Relaxed structures from a DFT study of these cases:
- rutile TiO2 with 2 Y for Ti and 1 O vacancy in 12 formula units; lowest arrangement found, stress-free
- anatase TiO2 with 2 Y for Ti and 1 O vacancy in 12 formula units; lowest arrangement found, stress-free
- α-PbO2-type TiO2 with 2 Y for Ti and 1 O vacancy in 12 formula units; lowest arrangement found, stress-free

They can include metastable forms, forms that only their symmetry keeps from distorting, and reference structures, such as a clean host or a free molecule. Many lattices were held, and may come from another functional. Learned potentials proposed many of the starting structures, and made any amorphous part.

A crystal, started in the rutile structure (23 O, 10 Ti and 2 Y atoms), loosely relaxed in PBEsol with the lattice free:
35
Lattice="4.5047 4.496 0.0017 4.8776 -4.8687 0.0339 -0.0345 0.0311 -9.2117" pbc="T T T"
Ti 4.893 -0.328 -9.038
O 3.944 -3.919 -7.713
Y 2.372 -2.281 -7.687
O 0.979 -0.557 -7.704
O 3.963 0.608 -7.668
Y 2.215 1.929 -7.739
O 5.672 -1.148 -7.621
Ti 9.262 -0.291 -6.223
Ti 4.779 -0.215 -6.15
O 3.251 3.085 -6.036
O 3.378 -1.46 -5.897
O 6.012 1.203 -5.923
O 1.331 1.33 -5.834
O 5.715 -1.107 -4.598
O 8.437 0.548 -4.562
O 3.818 0.732 -4.568
Ti 2.501 2.063 -4.586
Ti 2.222 -2.175 -4.543
O 0.946 -0.923 -4.543
Ti 4.859 -0.3 -3.319
Ti 4.749 -4.679 -3.158
O 1.411 1.408 -3.075
O 3.185 3.096 -3.08
O 3.31 -1.443 -3.045
O 5.985 1.26 -3.042
Ti 6.873 -2.269 -1.63
Ti 2.221 -2.171 -1.607
O 5.583 -0.974 -1.627
O 8.423 0.529 -1.595
O 0.947 -0.917 -1.536
O 6.164 -3.457 -0.37
O 3.403 -1.366 -0.266
O 5.943 1.178 -0.234
O 3.169 3.093 -0.238
Ti 9.254 -0.286 -0.131

A crystal, started in the rutile structure (23 O, 10 Ti and 2 Y atoms), loosely relaxed in PBEsol with the lattice free:
35
Lattice="4.5153 4.5213 -0.0009 4.9587 -4.9652 0.0525 -0.0498 0.0516 -9.1903" pbc="T T T"
O 6.144 1.091 -9.007
O 3.38 -1.591 -8.883
Ti 4.913 -0.394 -8.942
O 8.564 0.428 -7.681
Y 2.329 2.165 -7.686
O 5.359 3.58 -7.72
O 5.716 -1.207 -7.618
O 3.908 0.628 -7.604
Ti 7.207 1.76 -7.611
Ti 4.61 4.378 -6.34
O 3.329 -1.654 -6.11
O 6.166 1.115 -6.1
Ti 4.592 -0.126 -6.021
O 6.12 -3.6 -5.872
O 8.054 -1.631 -5.862
O 3.798 0.738 -4.709
Ti 6.64 2.34 -4.681
O 5.654 -1.174 -4.578
O 5.335 3.634 -4.64
Ti 6.921 -2.455 -4.531
O 3.351 -1.547 -3.418
O 6.108 1.118 -3.314
O 6.238 -3.598 -3.099
O 8.046 -1.78 -3.086
Ti 4.747 -0.21 -3.035
Ti 4.667 4.311 -2.884
O 3.69 0.762 -1.763
Ti 2.432 2.018 -1.673
Y 2.722 -2.524 -1.562
O 5.418 -1.118 -1.558
O 8.667 0.318 -1.567
O 5.499 3.49 -1.577
O 1.372 1.25 -0.273
O 3.194 3.107 -0.299
Ti 4.519 4.462 -0.078

A crystal, started in the rutile structure (Ti10Y2O23), loosely relaxed in PBEsol with the lattice free:
{"group": "Pm", "cell": {"a": 6.963, "b": 6.392, "c": 9.199, "beta": 90.73}, "sites": [["O", "1a", 0.2965, 0, 0.5047], ["O", "1a", 0.3227, 0, 0.8316], ["O", "1a", 0.3327, 0, 0.1699], ["O", "1a", 0.6837, 0, 0.5004], ["O", "1a", 0.6858, 0, 0.8248], ["O", "1a", 0.6981, 0, 0.154], ["O", "1b", 0.1695, 0.5, 0.4976], ["O", "1b", 0.185, 0.5, 0.8341], ["O", "1b", 0.1973, 0.5, 0.1645], ["O", "1b", 0.8213, 0.5, 0.8326], ["O", "1b", 0.8356, 0.5, 0.1677], ["O", "2c", 0.0042, 0.2044, 0.022], ["O", "2c", 0.4995, 0.3091, 0.6655], ["O", "2c", 0.501, 0.3019, 0.3669], ["O", "2c", 0.5115, 0.2982, 0.9738], ["O", "2c", 0.9766, 0.2173, 0.6364], ["O", "2c", 0.9865, 0.1998, 0.3338], ["Ti", "1a", 0.4561, 0, 0.3596], ["Ti", "1a", 0.4865, 0, 0.0045], ["Ti", "1a", 0.5067, 0, 0.6844], ["Ti", "1a", 0.9447, 0, 0.4907], ["Ti", "1a", 0.9529, 0, 0.1676], ["Ti", "1b", 0.0032, 0.5, 0.0007], ["Ti", "1b", 0.0246, 0.5, 0.6831], ["Ti", "1b", 0.0309, 0.5, 0.3066], ["Ti", "1b", 0.4333, 0.5, 0.5077], ["Ti", "1b", 0.548, 0.5, 0.8282], ["Y", "1a", 0.006, 0, 0.8282], ["Y", "1b", 0.5212, 0.5, 0.1712]]}

A crystal, started in the rutile structure (Ti10Y2O23), relaxed in PBEsol with the lattice free:
{"group": "Pm", "cell": {"a": 6.918, "b": 6.377, "c": 9.211, "beta": 90.22}, "sites": [["O", "1a", 0.1825, 0, 0.8419], ["O", "1a", 0.1944, 0, 0.169], ["O", "1a", 0.1996, 0, 0.4966], ["O", "1a", 0.8052, 0, 0.173], ["O", "1a", 0.8191, 0, 0.491], ["O", "1a", 0.8277, 0, 0.8266], ["O", "1b", 0.3247, 0.5, 0.4924], ["O", "1b", 0.3479, 0.5, 0.8311], ["O", "1b", 0.6771, 0.5, 0.1744], ["O", "1b", 0.702, 0.5, 0.8265], ["O", "1b", 0.7052, 0.5, 0.4985], ["O", "2c", 0.0107, 0.3082, 0.3271], ["O", "2c", 0.0198, 0.2978, 0.6374], ["O", "2c", 0.4908, 0.2011, 0.3298], ["O", "2c", 0.4912, 0.2178, 0.0267], ["O", "2c", 0.5032, 0.2059, 0.6409], ["O", "2c", 0.9994, 0.2991, 0.028], ["Ti", "1a", 0.0091, 0, 0.9895], ["Ti", "1a", 0.4546, 0, 0.4931], ["Ti", "1a", 0.4582, 0, 0.1747], ["Ti", "1a", 0.9707, 0, 0.3181], ["Ti", "1a", 0.9807, 0, 0.6487], ["Ti", "1b", 0.0546, 0.5, 0.49], ["Ti", "1b", 0.5139, 0.5, 0.6655], ["Ti", "1b", 0.5375, 0.5, 0.3582], ["Ti", "1b", 0.5388, 0.5, 0.9798], ["Ti", "1b", 0.9411, 0.5, 0.1738], ["Y", "1a", 0.504, 0, 0.834], ["Y", "1b", 0.0297, 0.5, 0.8326]]}

A crystal, started in the rutile structure (23 O, 10 Ti and 2 Y atoms), relaxed in r2SCAN+rVV10 with the lattice free:
35
Lattice="4.5011 4.5061 0.0019 4.8561 -4.8617 0.0139 -0.0152 0.0114 -9.2532" pbc="T T T"
Ti 0.023 -0.009 -9.173
Ti 4.832 -0.394 -9.06
O 5.203 3.505 -7.783
O 3.91 0.528 -7.672
Y 6.876 2.05 -7.705
Y 2.528 2.23 -7.705
O 5.644 -1.18 -7.641
O 8.465 0.476 -7.641
Ti 4.725 -0.284 -6.146
Ti 4.753 -4.736 -5.992
O 1.438 1.242 -5.974
O 3.339 -1.545 -5.93
O 5.991 1.097 -5.905
O 3.221 3.109 -5.826
O 5.643 -1.227 -4.581
O 3.791 0.658 -4.561
Ti 6.693 2.269 -4.553
O 5.458 3.539 -4.589
O 3.966 -3.948 -4.523
Ti 2.458 1.978 -4.543
Ti 4.826 -0.377 -3.304
O 3.253 -1.491 -3.042
O 5.953 1.189 -3.043
O 1.435 1.293 -3.022
O 3.132 3.059 -3.027
Ti 9.186 -0.237 -2.938
O 3.915 -3.892 -1.59
Ti 6.797 -2.367 -1.595
O 5.498 -1.087 -1.607
Ti 6.714 2.246 -1.607
O 5.428 3.544 -1.554
O 7.974 -1.659 -0.309
O 5.87 1.102 -0.25
O 3.326 -1.427 -0.227
O 1.387 1.315 -0.197

A crystal, started in the rutile structure (23 O, 10 Ti and 2 Y atoms), relaxed in LDA with the lattice free:
35
Lattice="4.452 4.4659 0.0047 4.7743 -4.7894 0.0121 -0.0162 0.0067 -9.1632" pbc="T T T"
Ti 4.762 -4.733 -9.118
Ti 4.807 -0.422 -8.961
O 4.973 3.401 -7.698
O 3.89 -3.907 -7.582
O 3.846 0.466 -7.604
Y 6.748 2.113 -7.611
Y 2.642 2.262 -7.643
O 5.607 -1.192 -7.538
Ti 4.686 -0.302 -6.089
Ti 4.67 -4.635 -5.975
O 1.456 1.211 -5.974
O 3.279 -1.521 -5.849
O 5.906 1.098 -5.844
O 3.171 3.122 -5.732
O 3.895 -3.861 -4.481
O 5.569 -1.239 -4.541
O 3.745 0.657 -4.52
Ti 2.398 1.962 -4.515
Ti 6.605 2.245 -4.488
O 5.378 3.527 -4.523
Ti 4.747 -0.362 -3.281
O 3.2 -1.471 -3.003
O 5.881 1.17 -2.995
O 1.429 1.257 -2.998
O 3.092 3.036 -2.996
Ti 9.06 -0.227 -2.943
O 3.878 -3.815 -1.556
Ti 6.681 -2.336 -1.585
O 5.39 -1.064 -1.593
Ti 6.639 2.225 -1.569
O 5.354 3.52 -1.517
O 7.815 -1.547 -0.345
O 3.284 -1.421 -0.219
O 5.809 1.089 -0.222
O 1.423 1.293 -0.165

A crystal, started in the columbite structure (Ti10Y2O23), loosely relaxed in PBEsol with the lattice free:
{"group": "P-1", "cell": {"a": 6.823, "b": 6.977, "c": 8.799, "alpha": 95.7, "beta": 90.12, "gamma": 115.84}, "sites": [["O", "1d", 0.5, 0, 0], ["O", "2i", 0.0699, 0.8559, 0.9319], ["O", "2i", 0.078, 0.4659, 0.3423], ["O", "2i", 0.1065, 0.8634, 0.4783], ["O", "2i", 0.1459, 0.1368, 0.7496], ["O", "2i", 0.1594, 0.4829, 0.8967], ["O", "2i", 0.2185, 0.8212, 0.2118], ["O", "2i", 0.2615, 0.2188, 0.2887], ["O", "2i", 0.3387, 0.4642, 0.5871], ["O", "2i", 0.3414, 0.8413, 0.7246], ["O", "2i", 0.4271, 0.5766, 0.1367], ["O", "2i", 0.4829, 0.8225, 0.4351], ["Ti", "2i", 0.075, 0.355, 0.6805], ["Ti", "2i", 0.0773, 0.8516, 0.6853], ["Ti", "2i", 0.2424, 0.7505, 0.0114], ["Ti", "2i", 0.3908, 0.5421, 0.344], ["Ti", "2i", 0.3963, 0.052, 0.3629], ["Y", "2i", 0.2649, 0.2443, 0.9922]]}

A crystal, started in the columbite structure (23 O, 10 Ti and 2 Y atoms), loosely relaxed in PBEsol with the lattice free:
35
Lattice="5.1164 -0.2553 -5.606 4.5873 5.4792 -0.204 4.4865 -5.5784 4.7403" pbc="T T T"
O 8.774 4.532 -5.391
Ti 5.12 0.827 -4.584
Ti 7.677 3.078 -4.626
O 6.193 2.137 -3.801
O 5.641 -0.218 -3.064
O 8.708 0.225 -3.118
O 8.434 -2.476 -2.838
O 8.294 3.216 -2.834
Ti 9.689 -1.17 -2.117
O 3.248 0.37 -2.057
Y 7.112 1.226 -1.985
Ti 7.007 -3.525 -1.808
Ti 4.552 -0.874 -1.676
O 10.943 -2.396 -1.382
Ti 4.733 4.366 -1.274
O 10.716 0.432 -1.164
O 6.015 -2.279 -1.113
O 8.51 -0.633 -0.731
O 6.052 3.264 -0.742
O 5.754 0.262 -0.512
O 8.234 -3.6 -0.327
O 8.187 1.821 -0.028
O 3.72 -0.962 0.22
Ti 9.599 0.686 0.328
O 3.397 1.938 0.27
Y 7.254 -1.679 0.762
Ti 2.713 -2.285 0.934
Ti 4.78 0.667 1.062
O 5.942 -3.523 1.564
O 9.187 -0.437 1.722
O 5.894 2.069 1.761
O 5.79 -0.607 2.028
O 8.043 -2.449 2.699
Ti 6.785 -3.782 3.205
O 5.448 -4.882 4.247

A crystal, started in the columbite structure (23 O, 10 Ti and 2 Y atoms), relaxed in PBEsol with the lattice free:
35
Lattice="4.5303 -0.095 -4.9188 4.5458 5.5011 0.1208 4.8542 -5.6478 5.1117" pbc="T T T"
Ti 4.37 0.959 -3.739
Ti 6.815 3.554 -3.711
O 5.576 -0.8 -2.906
O 5.733 2.062 -2.792
O 3.452 0.663 -2.021
O 7.92 3.226 -2.034
O 8.073 -2.196 -1.843
O 8.157 0.509 -1.811
Ti 6.808 1.636 -1.358
Ti 4.644 -1.182 -1.113
Ti 9.299 -1.041 -1.015
Ti 11.66 1.583 -0.973
Y 4.614 4.208 -0.893
O 5.699 0.361 -0.597
O 5.836 -2.265 -0.258
O 1.041 0.738 -0.293
O 10.499 -2.181 -0.144
O 10.304 0.55 -0.135
O 6.21 2.849 0.039
O 3.344 2.427 0.179
O 3.584 -0.857 0.418
O 8.094 -3.513 0.553
O 8.207 -0.69 0.647
O 12.744 -0.699 0.877
Y 4.745 1.061 1.23
Ti 6.931 -1.904 1.409
Ti 2.388 -1.767 1.554
Ti 9.51 0.457 1.647
O 5.94 -3.573 2.182
O 10.472 -0.865 2.331
O 5.779 -0.753 2.272
O 6.218 2.097 2.401
O 7.938 -2.289 2.908
O 8.316 0.528 3.132
Ti 7.055 -3.833 3.755

A crystal, started in the columbite structure (23 O, 10 Ti and 2 Y atoms), loosely relaxed in r2SCAN+rVV10 with the lattice free:
35
Lattice="4.5302 -0.0803 -4.9286 4.558 5.5091 0.1158 4.842 -5.6402 5.1273" pbc="T T T"
Ti 4.374 0.972 -3.737
Ti 6.833 3.582 -3.715
O 5.579 -0.78 -2.907
O 5.729 2.09 -2.79
O 7.934 3.234 -2.054
O 3.449 0.664 -2.024
O 8.076 -2.181 -1.847
O 8.149 0.518 -1.815
Ti 6.805 1.64 -1.356
Ti 4.636 -1.167 -1.118
Ti 9.302 -1.027 -1.013
Ti 11.662 1.609 -0.976
Y 4.627 4.217 -0.916
O 5.699 0.372 -0.592
O 5.827 -2.252 -0.259
O 1.047 0.738 -0.289
O 10.495 -2.17 -0.146
O 10.303 0.567 -0.14
O 6.229 2.862 0.037
O 3.346 2.431 0.174
O 3.579 -0.843 0.419
O 8.086 -3.497 0.557
O 8.2 -0.666 0.648
O 12.745 -0.671 0.872
Y 4.744 1.075 1.244
Ti 6.932 -1.889 1.413
Ti 2.393 -1.76 1.558
Ti 9.506 0.492 1.643
O 5.923 -3.557 2.195
O 10.475 -0.828 2.325
O 5.78 -0.742 2.281
O 6.227 2.115 2.407
O 7.935 -2.284 2.906
O 8.314 0.538 3.138
Ti 7.038 -3.818 3.777

A crystal, started in the columbite structure (23 O, 10 Ti and 2 Y atoms), loosely relaxed in LDA with the lattice free:
35
Lattice="4.4941 -0.0849 -4.884 4.5217 5.4461 0.121 4.7978 -5.5649 5.0692" pbc="T T T"
Ti 4.344 0.946 -3.694
Ti 6.761 3.523 -3.69
O 5.515 -0.755 -2.894
O 5.685 2.059 -2.761
O 3.435 0.633 -1.99
O 7.873 3.197 -2.028
O 8.007 -2.158 -1.835
O 8.094 0.506 -1.809
Ti 6.762 1.637 -1.342
Ti 4.586 -1.144 -1.123
Ti 9.219 -0.998 -1.019
Ti 11.562 1.598 -0.956
Y 4.579 4.168 -0.891
O 5.662 0.369 -0.596
O 5.789 -2.224 -0.267
O 1.033 0.727 -0.285
O 10.412 -2.15 -0.156
O 10.214 0.567 -0.137
O 6.177 2.835 0.045
O 3.329 2.403 0.169
O 3.555 -0.83 0.415
O 8.015 -3.442 0.548
O 8.133 -0.652 0.634
O 12.624 -0.653 0.865
Y 4.718 1.066 1.22
Ti 6.871 -1.87 1.378
Ti 2.368 -1.727 1.546
Ti 9.418 0.483 1.632
O 5.875 -3.509 2.162
O 10.385 -0.825 2.31
O 5.732 -0.725 2.254
O 6.165 2.103 2.389
O 7.87 -2.253 2.876
O 8.247 0.531 3.115
Ti 6.978 -3.765 3.729
